Relaxed structures: P4/nmm ThOTe(001) on Pm-3m BaSnO3(100)

1 cell of ThOTe(001) on 1 of BaSnO3(100), with [010] along [010]; the film is strained by −0.2% and −0.2% in the plane and +0.9% along its normal. The learned potential PET-MAD placed the film on the substrate, for up to three pairs of terminations. DFT then relaxed up to 6 Å on each side of the interface, with the rest of the substrate held and the rest of the film rigid, and the same atoms of each slab alone.

The strained slab of P4/nmm ThOTe(001) alone (6 O, 6 Te and 6 Th atoms), relaxed in r2SCAN+rVV10:
18
Lattice="4.1233 0 0 0 4.1233 0 0 0 34.56" pbc="T T F"
Te 2.081 2.05 6.705
Th 0.019 4.112 8.3
O 0.02 2.05 9.566
O 2.082 4.112 9.566
Th 2.082 2.05 10.846
Te 0.02 4.112 12.334
Te 2.083 2.049 14.498
Th 0.021 4.111 15.998
O 0.021 2.05 17.28
O 2.082 4.111 17.284
Th 2.082 2.05 18.567
Te 0.02 4.112 20.067
Te 2.083 2.049 22.23
Th 0.018 4.111 23.704
O 0.021 2.051 24.976
O 2.084 4.111 24.978
Th 2.078 2.05 26.222
Te 0.018 4.112 27.775

The interface (5 Ba, 21 O, 5 Sn, 6 Te and 6 Th atoms), relaxed in r2SCAN+rVV10:
43
Lattice="4.1233 0 0 0 4.1233 0 0 0 56" pbc="T T F"
Sn 2.06 2.06 6.643
O 4.122 2.059 6.624
O 2.064 4.122 6.624
Ba 4.122 4.12 8.616
O 2.062 2.061 8.669
O 0.001 2.061 10.725
Sn 2.062 2.06 10.731
O 2.064 4.122 10.726
Ba 0 0 12.786
O 2.062 2.062 12.786
O 2.062 0 14.847
O 0 2.062 14.847
Sn 2.062 2.062 14.847
Ba 0 0 16.909
O 2.062 2.062 16.909
O 2.062 0 18.971
O 0 2.062 18.971
Sn 2.062 2.062 18.971
Ba 0 0.001 21.011
O 2.062 2.062 21.029
O 2.062 0.001 23.074
O 0 2.063 23.079
Sn 2.062 2.063 23.105
Ba 4.122 0.004 25.015
O 2.062 2.062 25.143
Te 2.067 0.046 28.333
Th 0.005 2.108 29.928
O 0.006 0.046 31.191
O 2.068 2.107 31.197
Th 2.067 0.046 32.474
Te 0.006 2.108 33.964
Te 2.068 0.045 36.127
Th 0.006 2.107 37.627
O 0.006 0.046 38.91
O 2.068 2.107 38.913
Th 2.067 0.046 40.196
Te 0.006 2.108 41.696
Te 2.068 0.045 43.859
Th 0.004 2.107 45.334
O 0.006 0.047 46.605
O 2.07 2.107 46.607
Th 2.063 0.047 47.852
Te 0.004 2.109 49.404
